Relaxed surfaces of Ba4KNa3B24Se4 (C2)

Miller indices refer to the conventional cell with roughly a = 6.1 Å, b = 29.2 Å, c = 6.1 Å, beta = 90.0°. A slab's termination, or an adsorbate's site, needn't be the most stable one. Unless it was free, the lattice is the bulk crystal's, which may come from another functional.

A (010) slab (24 B, 4 Ba, 1 K, 3 Na and 4 Se atoms), relaxed in r2SCAN with the first 22 atoms held:
36
Lattice="6.0634 0 0 -0.0023 6.0642 0 0 0 30.4147" pbc="T T F"
B 2.131 0.893 13.124
B 3.931 0.893 13.119
B 0.892 2.132 13.116
B 5.17 2.132 13.111
B 0.891 3.932 13.111
B 5.169 3.932 13.116
B 2.13 5.171 13.119
B 3.93 5.171 13.124
B 3.032 0 14.365
B -0.001 3.032 14.355
Ba 0 0 15.229
Ba 3.031 3.032 15.24
B 3.032 0 16.122
B -0.001 3.032 16.113
B 2.139 0.9 17.368
B 3.924 0.901 17.363
B 0.9 2.14 17.361
B 5.162 2.139 17.356
B 0.899 3.925 17.356
B 5.161 3.925 17.361
B 2.137 5.164 17.363
B 3.922 5.164 17.368
Na 0.509 5.557 8.567
Se 0.017 2.989 9.83
Se 3.072 6.046 9.839
Ba 3.046 3.017 10.915
K 6.038 0.025 11.228
B 0.005 3.035 11.91
B 3.026 6.058 11.919
B 3.032 0 18.573
B -0.001 3.032 18.565
Na 3.03 3.032 18.838
Ba 0 0 19.597
Se 3.032 0 20.633
Se -0.001 3.032 20.624
Na 3.031 3.034 21.635

A (130) slab (48 B, 8 Ba, 2 K, 6 Na and 8 Se atoms), relaxed in r2SCAN with the first 36 atoms held:
72
Lattice="6.0634 0 0 -0.0035 17.2143 0 0 0 25.1724" pbc="T T F"
B 3.029 12.237 10.481
B 2.137 10.741 10.611
B 3.922 10.746 10.614
B -0.001 7.062 10.831
B 0.892 5.534 10.941
B 5.17 5.53 10.938
Se 3.032 1.656 11.038
Ba -0.002 13.017 10.967
Na 1.547 16.463 11.168
Ba 3.031 7.813 11.299
K 0 2.618 11.637
Se 3.029 13.985 11.569
B 0.899 10.081 11.659
B 5.161 10.085 11.662
B -0.001 8.554 11.761
B 2.131 4.886 11.997
B 3.931 4.882 11.994
B 3.032 3.4 12.124
B -0.001 10.624 13.048
B 0.9 9.142 13.178
B 5.162 9.138 13.175
B 3.032 5.468 13.411
Na 3.031 11.188 13.4
B 2.132 3.938 13.511
B 3.932 3.942 13.513
Se 0.001 0.019 13.591
Ba 0 6.201 13.867
Na 4.511 14.719 13.97
Se -0.001 12.358 14.128
Ba 3.033 1.008 14.207
B 2.139 8.493 14.233
B 3.924 8.489 14.23
B 3.032 6.96 14.34
B 0.893 3.277 14.559
B 5.172 3.281 14.561
B 0.001 1.783 14.689
B 5.999 13.74 8.087
Na 3.09 14.039 8.133
B 5.237 12.374 8.204
Se 6.029 3.32 8.34
B 0.77 12.235 8.293
Se 0.491 15.572 8.428
B 2.943 8.596 8.536
Ba 6.036 9.329 8.506
B 3.795 7.119 8.622
B 2.199 7.168 8.557
Na 4.923 0.768 8.878
Ba 2.982 4.267 8.897
B 2.146 11.699 9.051
B 3.915 11.655 9.058
B 3.058 10.144 9.158
B 0.861 6.474 9.384
B 5.161 6.495 9.405
B 6.043 4.975 9.528
B 3.017 9.062 15.626
B 2.137 7.539 15.768
B 3.896 7.557 15.784
B 0.026 3.89 16.008
B 5.205 2.321 16.128
B 0.882 2.366 16.12
Na 1.896 13.232 16.083
Ba 6.024 9.766 16.258
B 5.985 5.437 16.626
B 0.765 6.922 16.55
B 5.242 6.877 16.61
Ba 3.009 4.702 16.654
Se 3.015 10.763 16.73
Se 3.247 15.68 16.679
B 3.816 1.834 16.892
B 2.241 1.749 16.97
B 2.98 0.349 17.068
K 0.053 16.963 17.48

A (041) slab (72 B, 12 Ba, 3 K, 9 Na and 12 Se atoms), relaxed in r2SCAN with the first 39 atoms held:
108
Lattice="6.0642 0 0 -3.0274 18.9907 0 0 0 29.6775" pbc="T T F"
Na 1.647 6.404 12.445
Se 3.03 8.873 12.411
Se 3.029 3.938 12.566
B 0.896 0.078 12.989
B 5.16 0.082 12.987
B 3.032 17.546 13.094
Ba -0.004 3.073 13.284
B -0.001 12.37 13.449
B -0.901 13.865 13.368
B 0.9 13.861 13.371
Ba 0 16.873 13.652
B 2.135 0.863 13.948
B 3.921 0.867 13.945
B 3.029 2.357 13.878
Na 3.031 11.869 13.865
B 3.032 16.192 14.217
B -2.14 14.661 14.317
B 2.139 14.657 14.32
Na 4.412 8.384 14.831
Se -0.001 10.787 14.763
Se -0.002 5.906 14.873
B 2.136 2.016 15.331
B 3.922 2.013 15.334
B 3.029 0.483 15.433
K 3.03 5.002 15.623
B -2.139 15.807 15.706
B 2.14 15.811 15.703
B 3.032 14.317 15.773
Ba 3.033 18.8 15.992
B -0.002 4.307 16.2
B 0.897 2.814 16.279
B 5.161 2.81 16.282
Ba 0 13.6 16.368
B 0.001 18.121 16.556
B -0.9 16.593 16.664
B 0.901 16.597 16.661
Na 1.65 10.276 17.111
Se 3.032 12.745 17.077
Se 3.031 7.81 17.232
Se -0.039 18.911 7.785
Ba 2.988 18.233 8.419
B 2.204 15.2 8.531
B -2.294 15.313 8.637
Ba -0.02 13.002 8.786
B 2.892 13.787 8.767
B -0.827 9.984 8.943
B -0.054 8.616 9.042
B 0.774 10.112 9.004
Na 3.065 8.327 9.108
B -0.013 17.469 9.156
B -0.894 15.936 9.294
B 0.86 15.972 9.276
B 2.147 10.796 9.644
B 3.916 10.827 9.643
B 3.065 12.348 9.556
Se 0.412 6.822 9.672
Na 4.655 4.444 10.007
Se 0.005 1.993 10.212
B 0.887 17.128 10.646
B -0.904 17.119 10.659
K 3.004 1.15 10.808
B -0.004 15.591 10.788
B 3.033 10.46 11.112
B 2.153 11.953 11.075
B 3.931 11.951 11.06
Ba 3.025 14.972 11.447
B -0.015 0.44 11.529
B -2.139 17.933 11.6
B 2.123 17.931 11.604
Ba 0.004 9.702 11.811
B 0.001 14.248 11.891
B -0.897 12.719 11.996
B 0.903 12.725 11.996
B 0.903 3.953 17.661
B 5.168 3.957 17.659
B -0.001 2.43 17.764
Ba 0.008 6.958 17.861
B -0.905 17.74 18.04
B -0.02 16.242 18.117
B 0.891 17.727 18.052
Ba 3.022 1.744 18.197
Na 3.083 15.926 18.417
B 2.159 4.734 18.588
B 3.936 4.732 18.601
B 3.043 6.231 18.56
B -0.011 1.071 18.87
B -2.148 18.529 18.987
B 2.124 18.53 18.981
Na -1.348 12.003 19.257
Se -0.187 14.662 19.455
B 2.177 5.886 20.028
B 3.928 5.85 20.022
Se 0.29 9.884 20.036
B 3.065 4.326 20.104
B 0.846 0.681 20.38
B 5.156 0.698 20.356
B 3.004 18.164 20.441
B 0.806 6.55 20.68
B -0.789 6.643 20.724
B -0.007 8.018 20.655
Ba -0.024 3.66 20.849
B 2.935 2.879 20.898
Na 2.132 14.17 20.92
B 3.776 1.395 21.024
K 3.097 8.582 20.979
B 2.2 1.456 21.087
Ba -0.062 17.559 21.18
Se 2.976 16.644 21.797

A (130) slab (48 B, 8 Ba, 2 K, 6 Na and 8 Se atoms), relaxed in r2SCAN with the first 36 atoms held:
72
Lattice="6.0634 0 0 -0.0035 17.2143 0 0 0 25.1557" pbc="T T F"
B 6.057 17.032 10.467
B 5.157 15.547 10.594
B 0.895 15.551 10.596
Na 3.029 0.383 10.818
B 3.027 11.877 10.829
B 2.127 10.347 10.929
B 3.928 10.351 10.932
Se 6.06 6.428 11.009
Ba 6.059 12.61 11.286
Na 4.51 3.914 11.389
Se 6.061 1.552 11.546
Ba 3.028 7.417 11.625
B 3.919 14.898 11.649
B 2.134 14.902 11.652
B 3.027 13.369 11.758
B 0.889 9.686 11.977
B 5.167 9.69 11.979
B 6.06 8.192 12.107
B 3.027 15.442 13.048
B 2.135 13.946 13.178
B 3.92 13.95 13.181
B 6.06 10.266 13.398
B 0.889 8.738 13.508
B 5.168 8.735 13.505
Ba 6.059 16.221 13.534
Se 3.029 4.86 13.605
Na 1.548 2.454 13.735
Ba 3.028 11.017 13.866
Se 3.027 17.189 14.136
K 6.061 5.823 14.204
B 0.897 13.286 14.226
B 5.159 13.29 14.229
B 6.06 11.759 14.328
B 2.129 8.09 14.564
B 3.929 8.087 14.561
B 3.029 6.605 14.691
Ba 0.031 2.045 8.232
B 3.039 1.452 8.288
B 2.208 0.094 8.387
B 3.869 0.088 8.39
Se 3.045 8.147 8.378
B 6.055 13.413 8.373
Se 3.134 3.462 8.502
Ba 3.028 14.369 8.484
Na 1.572 5.813 8.606
B 0.931 12.169 8.617
B 5.118 12.167 8.613
K 6.039 9.075 8.805
B 0.908 16.489 9.082
B 5.156 16.49 9.079
B -0.002 14.979 9.167
B 2.117 11.29 9.389
B 3.933 11.282 9.385
B 3.016 9.81 9.486
B 6.057 13.837 15.665
B 0.905 12.366 15.772
B 5.149 12.364 15.773
B 3.031 8.67 15.986
Na 2.978 14.456 15.958
B 2.121 7.159 16.091
B 3.942 7.162 16.092
B 2.095 11.492 16.543
B 3.96 11.491 16.541
Na 4.584 0.562 16.63
Se 0.068 3.017 16.727
Ba -0.002 9.3 16.687
B 3.027 10.24 16.776
Se 0.086 15.493 16.755
B 0.837 6.377 16.85
B 5.228 6.375 16.858
Ba 3.05 4.406 16.995
B 6.061 5.027 17.026

A (021) slab (48 B, 8 Ba, 2 K, 6 Na and 8 Se atoms), relaxed in r2SCAN with the first 26 atoms held:
72
Lattice="6.0642 0 0 -3.0298 15.8226 0 0 0 26.5913" pbc="T T F"
B 3.029 0.186 11.23
Na -1.652 11.792 11.375
B -0.002 7.493 11.481
Na 3.031 15.407 11.479
B 2.128 1.638 11.594
B 3.929 1.633 11.595
Se -0.001 14.108 12.018
B -0.002 5.236 12.417
B 0.89 2.119 12.735
B 5.169 2.114 12.737
Ba 3.03 4.429 12.752
B -0.902 6.727 12.765
B 0.898 6.723 12.767
B -0.002 3.612 13.091
Se 3.031 10.536 13.5
B 2.138 7.19 13.914
B 3.924 7.194 13.912
Ba -0.001 9.497 13.931
B -0.002 1.361 14.025
Na 1.65 12.928 14.112
B 3.031 8.638 14.288
Ba 3.03 0.5 14.382
B 0.89 2.805 14.401
B 5.169 2.809 14.399
Se 3.032 15.297 14.807
B 3.031 6.389 15.221
Se 3.004 8.098 7.669
Ba -0.044 7.036 8.225
B 2.217 4.863 8.408
B 3.804 4.879 8.403
Se 3.175 12.786 8.594
Ba 0.051 14.2 8.647
B 2.999 6.351 8.655
Na 1.827 10.411 8.667
B 3.049 14.785 8.805
B 0.844 0.288 9.136
B 5.242 0.274 9.13
B 3.025 4.023 9.661
Ba -0.005 3.143 9.781
B 2.143 0.955 9.946
B 3.935 0.953 9.953
B 2.169 5.601 10.044
B 3.872 5.606 10.042
B 3.035 2.438 10.313
Se -0.033 9.367 10.615
B -0.895 6.041 11.118
B 0.881 6.041 11.116
K 3.024 8.315 11.103
Ba -0.003 5.588 15.417
B 2.134 3.264 15.531
B 3.922 3.269 15.531
B 2.147 7.88 15.576
B 3.915 7.876 15.578
B 3.026 4.768 15.869
Se 0.009 11.754 16.391
B -0.864 8.327 16.656
B 0.862 8.33 16.654
B 3.022 2.489 16.852
K 3.028 10.643 16.931
Na -0.047 1.826 17.073
B -0.006 9.854 17.101
Na -1.404 14.21 17.126
B 2.113 3.919 17.192
B 3.937 3.916 17.193
Se 3.102 0.682 17.674
B -0.008 7.494 18.031
B 0.9 4.632 18.057
B 5.149 4.629 18.06
B -0.814 8.97 18.31
B 0.785 8.961 18.305
B -0.01 5.845 18.482
Ba 3.028 6.721 18.481

A (132) slab (96 B, 16 Ba, 4 K, 12 Na and 16 Se atoms), relaxed in r2SCAN with the first 56 atoms held:
144
Lattice="13.5575 0 0 -5.4216 15.1704 0 0 0 26.1184" pbc="T T F"
Na 2.171 1.621 11.062
Ba 2.714 9.218 11.096
Se 5.426 14.75 11.228
Ba 6.781 4.781 11.268
B 9.493 10.08 11.336
B 8.289 11.381 11.287
B 0.002 5.659 11.513
B -1.201 6.921 11.453
B 5.03 11.313 11.522
B 9.097 6.867 11.692
B 0.398 11.232 11.814
B 4.465 6.786 11.984
B -2.86 11.168 12.05
B -4.064 12.432 11.991
B 1.206 6.709 12.216
B 0.002 8.013 12.168
Ba 2.714 13.316 12.237
Se 4.069 3.334 12.273
Na 5.967 1.241 12.425
Ba 6.781 8.866 12.405
Se -4.064 14.414 12.542
K 10.848 4.426 12.577
B 0.002 9.707 12.64
B -1.199 11.014 12.581
B 4.069 5.313 12.824
B 2.868 6.568 12.752
B 9.086 10.957 12.826
B -0.404 6.497 12.993
B 4.476 10.874 13.126
B 8.542 6.414 13.292
B 0.002 12.055 13.293
B 1.203 10.796 13.364
B 5.27 6.35 13.534
B 4.069 7.659 13.477
Na 6.781 12.696 13.472
Se 8.136 2.93 13.568
Na 10.305 0.893 13.675
Ba -2.71 8.491 13.709
Se 0.002 14.023 13.841
Ba 1.357 4.053 13.881
B 4.069 9.352 13.948
B 2.865 10.653 13.9
B 8.136 4.932 14.126
B 6.932 6.194 14.066
B -0.394 10.586 14.135
B 3.673 6.14 14.305
B 8.532 10.505 14.426
B -0.959 6.059 14.596
B 4.069 11.705 14.603
B 5.274 10.441 14.662
B 9.34 5.982 14.829
B 8.136 7.286 14.781
Ba -2.71 12.589 14.849
Se 12.203 2.606 14.886
Na 0.543 0.514 15.038
Ba 1.357 8.138 15.018
Na 7.294 2.533 8.242
B 1.656 12.23 8.196
Se 5.305 4.404 8.324
Se 2.713 0.375 8.412
B 5.671 7.779 8.361
Ba 8.122 9.927 8.482
Ba -1.423 5.812 8.578
B 2.483 7.808 8.603
B 1.334 9.083 8.565
B -1.499 12.335 8.622
B -2.624 13.682 8.637
Na 4.079 13.934 8.589
B 1.363 10.724 8.698
B 0.103 12.192 8.705
B 4.122 7.667 8.827
B 5.408 6.264 8.888
B -2.983 12.209 9.093
B 1.007 7.642 9.163
B 5.868 11.977 9.222
Se 9.504 4.144 9.432
B 9.905 7.57 9.381
B 1.356 13.282 9.427
B 2.636 11.865 9.476
B 6.671 7.422 9.641
B 5.417 8.813 9.608
Ba 8.131 13.947 9.561
Ba -1.392 9.588 9.714
Se 6.987 0.052 9.807
K 2.676 5.1 9.82
B 5.447 10.457 10.036
B 4.266 11.725 9.96
B 8.31 7.313 10.135
B 9.497 6.075 10.163
B 1.013 11.767 10.202
Na 11.227 2.156 10.26
B 5.046 7.238 10.328
B -3.669 11.595 10.536
B 0.375 7.124 10.676
B 5.444 12.769 10.712
Se -0.011 3.709 10.816
B 6.641 11.524 10.779
B 10.691 7.081 10.933
B 9.493 8.395 10.887
Na -1.343 13.467 11.122
K 5.332 3.462 15.172
B 8.148 8.977 15.233
B 6.941 10.281 15.169
B 10.986 5.852 15.334
Se 3.982 13.642 15.296
B -1.375 4.596 15.43
B 3.704 10.241 15.434
B 7.739 5.777 15.597
B -0.962 10.138 15.767
B 3.05 5.642 15.938
B 8.124 11.34 15.9
B 9.326 10.093 15.972
Na 1.424 11.791 16.002
B -1.381 6.933 16.086
B -0.203 5.644 16.182
Na 1.427 14.853 16.251
Se 2.56 2.181 16.413
Ba 5.484 7.768 16.41
Se 8.028 13.293 16.429
B -1.326 8.59 16.53
B -2.587 10.002 16.47
Ba 9.43 3.387 16.608
B 2.692 4.14 16.748
B 1.43 5.525 16.662
B 7.734 9.851 16.718
B -1.823 5.429 16.892
B 3.07 9.773 16.953
B 7.089 5.167 17.059
B -1.152 11.165 17.179
B -0.032 9.696 17.264
B 3.977 5.23 17.446
B 2.699 6.697 17.411
B 2.753 8.33 17.546
B 1.598 9.601 17.498
Ba 5.508 11.719 17.468
B 5.584 5.026 17.618
Ba 9.489 7.436 17.625
Se -0.786 13.053 17.588
B -1.584 9.695 17.743
B 6.708 3.811 17.771
K -0.098 3.255 18.038
B 2.421 5.211 17.959
Se 6.905 1.895 18.14
Na 4.234 0.725 18.219

A (13-2) slab (96 B, 16 Ba, 4 K, 12 Na and 16 Se atoms), relaxed in r2SCAN with the first 54 atoms held:
144
Lattice="13.5617 0 0 5.4252 15.17 0 0 0 26.1159" pbc="T T F"
Ba 8.137 7.764 11.097
Se 5.425 13.295 11.229
Ba 4.069 3.326 11.269
B 14.918 8.625 11.336
B 16.123 9.93 11.289
B 10.85 4.205 11.514
B 12.054 5.471 11.455
B 5.821 9.854 11.522
B 15.314 5.409 11.692
B 10.454 9.773 11.813
B 6.385 5.327 11.983
B 14.918 10.977 11.991
B 13.714 9.718 12.051
B 9.645 5.259 12.218
B 10.85 6.558 12.169
Ba 8.137 11.862 12.237
Se 6.781 1.879 12.274
Ba 4.069 7.411 12.406
Se 14.918 12.96 12.543
Na 17.057 14.94 12.485
K 13.562 2.971 12.578
B 10.85 8.252 12.64
B 12.051 9.563 12.583
B 6.781 3.858 12.824
B 7.982 5.118 12.753
B 15.324 9.498 12.826
B 11.255 5.038 12.992
B 6.375 9.415 13.124
B 2.307 4.955 13.291
B 10.85 10.601 13.293
B 9.648 9.346 13.366
B 5.579 4.9 13.536
B 6.781 6.205 13.477
Na 4.069 11.241 13.472
Se 2.712 1.476 13.569
Na 12.779 14.626 13.616
Ba 13.562 7.037 13.709
Se 10.85 12.568 13.841
Ba 9.493 2.599 13.881
B 6.781 7.898 13.948
B 7.985 9.203 13.901
B 2.712 3.478 14.126
B 3.917 4.744 14.067
B 11.245 9.127 14.134
B 7.177 4.682 14.304
B 15.878 9.046 14.425
B 11.809 4.601 14.595
B 6.781 10.25 14.603
B 5.576 8.991 14.663
B 15.069 4.532 14.83
B 2.712 5.832 14.781
Ba 13.562 11.135 14.849
Se 12.205 1.152 14.886
Ba 9.493 6.684 15.018
Se 13.727 14.084 8.046
Na 5.675 0.088 8.066
B 9.189 10.714 8.17
Se 5.501 2.926 8.333
B 5.182 6.298 8.361
Ba 16.283 8.476 8.487
B 13.445 12.204 8.497
Na 6.743 12.469 8.527
Ba 12.344 4.206 8.618
B 8.369 6.294 8.626
B 9.556 7.602 8.588
B 12.337 10.957 8.574
B 9.469 9.225 8.711
B 10.742 10.703 8.682
B 6.733 6.213 8.829
B 5.483 4.787 8.886
B 9.852 6.151 9.137
B 13.833 10.814 9.132
B 4.973 10.509 9.212
B 14.513 6.092 9.392
B 9.464 11.776 9.385
Ba 16.273 12.489 9.446
Se 1.332 2.678 9.531
B 8.207 10.383 9.475
B 4.183 5.962 9.638
B 5.45 7.35 9.602
Ba 12.284 8.152 9.691
Se 9.354 13.714 9.745
K 8.172 3.68 9.868
B 5.401 8.995 10.036
B 6.577 10.266 9.955
B 2.544 5.855 10.142
B 14.922 4.596 10.19
B 9.82 10.264 10.187
B 5.813 5.777 10.329
Na 8.543 0.4 10.448
B 14.524 10.137 10.528
B 10.476 5.664 10.677
B 5.402 11.311 10.705
B 4.208 10.067 10.777
Na 1.889 0.279 10.938
Se 10.869 2.229 10.863
B 13.725 5.633 10.942
B 14.925 6.943 10.892
Na 12.102 11.989 11.05
K 5.419 2.035 15.122
B 2.707 7.527 15.24
B 3.91 8.838 15.178
B 13.418 4.395 15.336
B 12.219 3.144 15.424
B 7.146 8.775 15.431
Se 6.969 12.134 15.403
B 3.117 4.328 15.584
Na 18.203 13.695 15.61
B 11.817 8.678 15.772
B 7.773 4.144 15.923
B 16.291 9.859 15.931
B 15.091 8.634 15.983
Na 9.437 10.336 16.049
B 12.225 5.464 16.088
B 11.044 4.182 16.176
Se 8.227 0.673 16.311
Ba 5.385 6.351 16.39
Ba 1.385 1.928 16.491
B 12.187 7.118 16.526
B 13.442 8.543 16.475
Se 16.334 11.835 16.545
Na 9.864 13.495 16.465
B 8.083 2.63 16.703
B 9.407 4.042 16.661
B 3.129 8.372 16.743
B 12.668 3.951 16.9
B 7.795 8.286 16.93
B 3.743 3.77 17.09
B 12.076 9.677 17.177
B 10.891 8.251 17.276
B 6.849 3.756 17.424
B 8.119 5.2 17.419
B 9.257 8.103 17.518
Ba 5.387 10.12 17.526
B 5.241 3.647 17.559
Ba 14.909 5.98 17.633
B 8.129 6.843 17.558
B 12.442 8.193 17.747
Se 11.801 11.566 17.676
B 4.021 2.391 17.776
Na 14.029 13.28 17.805
B 8.408 3.692 17.919
K 10.923 1.812 18.002
Se 3.91 0.582 18.288

A (021) slab (48 B, 8 Ba, 2 K, 6 Na and 8 Se atoms), relaxed in r2SCAN with the first 27 atoms held:
72
Lattice="6.0642 0 0 -3.0298 15.8226 0 0 0 26.6105" pbc="T T F"
Ba 0.001 11.821 11.147
B 0 3.684 11.24
Na 1.652 15.251 11.328
B 3.033 10.962 11.503
Ba 3.032 2.824 11.597
B -0.892 5.132 11.615
B 0.893 5.128 11.616
Se 0 1.798 12.023
B 3.033 8.712 12.437
B 2.133 5.597 12.763
B 3.934 5.601 12.761
Ba 0.001 7.904 12.772
B 2.141 10.208 12.791
B 3.927 10.204 12.793
B 3.033 7.089 13.11
Se 0.002 14.059 13.5
B -0.898 10.686 13.934
B 0.902 10.69 13.932
B 3.033 4.833 14.046
K 3.034 12.974 13.951
Na 1.382 0.617 14.191
Na 0.001 4.232 14.295
B 0.002 12.14 14.297
B 2.133 6.285 14.41
B 3.934 6.28 14.411
Se 3.033 2.933 14.834
B 0.002 9.883 15.233
Se -0.046 11.715 7.829
K 2.965 10.612 8.004
B -0.954 8.392 8.4
B 0.637 8.455 8.468
Na -1.382 14.109 8.456
Na 0.023 2.298 8.609
B 2.944 2.546 8.637
Se 3.478 0.676 8.689
B -0.102 9.915 8.669
B 2.187 3.879 8.975
B 3.789 3.983 9.088
B -0.049 7.536 9.675
Ba 3.006 6.766 9.809
B 5.163 4.444 9.937
B 0.872 4.477 9.932
B -0.855 9.085 10.04
B 0.875 9.092 10.05
B -0.002 5.943 10.306
Se 3.039 12.848 10.646
B 2.157 9.519 11.126
B 3.92 9.52 11.141
Ba 3.032 9.076 15.444
B -0.899 6.747 15.538
B 0.893 6.747 15.541
B -0.885 11.37 15.582
B 0.898 11.365 15.58
B -0.002 8.248 15.879
Se 3.078 15.228 16.461
Na 5.018 1.922 16.629
B -2.167 11.828 16.652
B 2.189 11.829 16.651
B -0.014 5.978 16.83
Ba 0.023 14.014 16.889
B 3.039 13.306 17.096
B -0.899 7.432 17.199
B 0.882 7.424 17.203
Ba 3.006 5.18 17.344
Se -0.002 4.175 17.748
B 2.192 8.015 18.079
B 3.851 8.014 18.068
B 3.03 10.981 18.081
B -2.242 12.459 18.336
B 2.214 12.477 18.341
B 3.014 9.351 18.411
Ba 0 10.098 18.513

A (110) slab (96 B, 16 Ba, 4 K, 12 Na and 16 Se atoms), relaxed in r2SCAN with the first 54 atoms held:
144
Lattice="12.1267 0 0 -0.0012 14.926 0 0 0 27.6763" pbc="T T F"
B 0.897 10.906 11.73
B 5.16 10.902 11.729
B 6.961 10.906 11.73
B 11.223 10.902 11.729
B 2.129 6.504 12.09
B 3.929 6.5 12.089
B 8.192 6.504 12.09
B 9.992 6.5 12.089
Se 3.029 3.142 12.304
Se 9.093 3.142 12.304
K 6.061 4.252 12.535
K 12.124 4.252 12.535
B 3.029 5.153 12.722
B 9.093 5.153 12.722
B 2.137 10.661 12.945
B 3.922 10.656 12.944
B 8.2 10.661 12.945
B 9.985 10.656 12.944
B 3.029 7.538 13.216
B 9.093 7.538 13.216
Na 1.548 0.927 13.256
Na 7.612 0.927 13.256
Ba 6.061 8.384 13.392
Ba 12.124 8.384 13.392
B 3.029 9.259 13.573
B 9.093 9.259 13.573
B 2.13 6.137 13.838
B 3.93 6.141 13.839
B 8.193 6.137 13.838
B 9.993 6.141 13.839
B 3.029 11.65 14.069
B 9.093 11.65 14.069
Ba 6.061 12.549 14.256
Ba 12.124 12.549 14.256
Se 3.029 13.665 14.487
Se 9.093 13.665 14.487
B 2.137 10.29 14.707
B 3.922 10.295 14.708
B 8.2 10.29 14.707
B 9.985 10.295 14.708
B 0.891 5.877 15.049
B 6.954 5.877 15.049
B 5.169 5.882 15.05
B 11.233 5.882 15.05
Se -0.001 2.486 15.265
Se 6.062 2.486 15.265
Ba 3.031 3.627 15.502
Ba 9.094 3.627 15.502
B -0.001 4.52 15.687
B 6.062 4.52 15.687
B 0.899 10.032 15.919
B 5.161 10.037 15.92
B 6.963 10.032 15.919
B 11.225 10.037 15.92
Se 3.152 0.075 7.955
Se 9.166 0.151 7.98
B 8.319 7.181 8.178
B 9.82 7.181 8.187
Ba 0.057 13.663 8.185
Ba 6.156 13.694 8.187
B 3.037 13.129 8.619
B 9.14 13.193 8.665
B 6.977 7.048 9.037
B 11.161 7.063 9.052
B 3.871 11.841 9.149
B 2.21 11.869 9.112
B 9.952 11.914 9.144
Se 5.924 3.704 9.231
B 8.281 11.931 9.162
Se 12.119 3.683 9.268
Ba 9.005 4.559 9.336
B 0.631 7.034 9.331
B 5.377 7.074 9.323
Ba 2.956 4.771 9.534
B 6.031 5.617 9.773
B 12.056 5.601 9.776
B 0.902 11.302 9.999
B 5.186 11.298 9.989
B 6.971 11.327 10.01
B 11.241 11.314 10.001
Ba 9.092 9.197 10.243
Na 4.346 1.374 10.289
Na 10.439 1.367 10.324
B 6.073 8.217 10.26
B 12.096 8.212 10.259
Ba 3.029 9.172 10.281
B 6.084 9.893 10.604
B 12.121 9.89 10.605
B 6.893 6.705 10.831
B 11.27 6.722 10.838
B 0.897 6.704 10.948
B 5.144 6.708 10.946
B 0.009 12.264 11.144
B 6.055 12.265 11.149
Se 0.025 14.274 11.445
Na 3.045 12.969 11.482
Na 9.125 12.969 11.506
Se 6.041 14.277 11.452
B 0.02 6.924 16.158
B 6.049 6.925 16.164
Ba 9.086 7.745 16.202
Ba 3.035 7.75 16.259
Na 4.563 0.276 16.493
B 0.013 8.627 16.508
B 6.06 8.632 16.527
Na 10.607 0.316 16.591
B 0.892 5.519 16.803
B 5.18 5.515 16.81
B 11.263 5.535 16.813
B 6.941 5.55 16.816
B 6.063 11.022 17.055
B 12.101 11.014 17.066
Na 9.048 11.578 17.055
Na 3.067 11.452 17.151
Se 5.974 12.984 17.591
Se 11.961 12.968 17.613
B 11.231 9.615 17.656
B 0.879 9.693 17.685
B 5.163 9.671 17.673
B 6.932 9.667 17.675
B 2.172 5.259 17.955
B 3.9 5.263 17.958
B 8.168 5.323 17.982
B 10.062 5.291 17.986
Se 3.089 1.866 18.378
B 9.826 9.399 18.504
B 9.1 4.117 18.574
B 3.826 9.306 18.637
Se 9.146 2.107 18.747
K 0.026 3.13 18.674
K 6.087 3.169 18.68
B 3.034 3.877 18.68
B 2.194 9.309 18.651
B 8.27 9.329 18.718
B 9.178 6.38 18.899
Na 1.826 14.377 18.955
Na 7.776 14.565 18.979
B 3.019 6.359 19.16
B 8.89 7.937 19.179
B 3.02 8.028 19.207
Ba 0.126 7.241 19.391
Ba 5.927 7.307 19.39
B 2.216 4.94 19.718
B 3.819 4.959 19.714
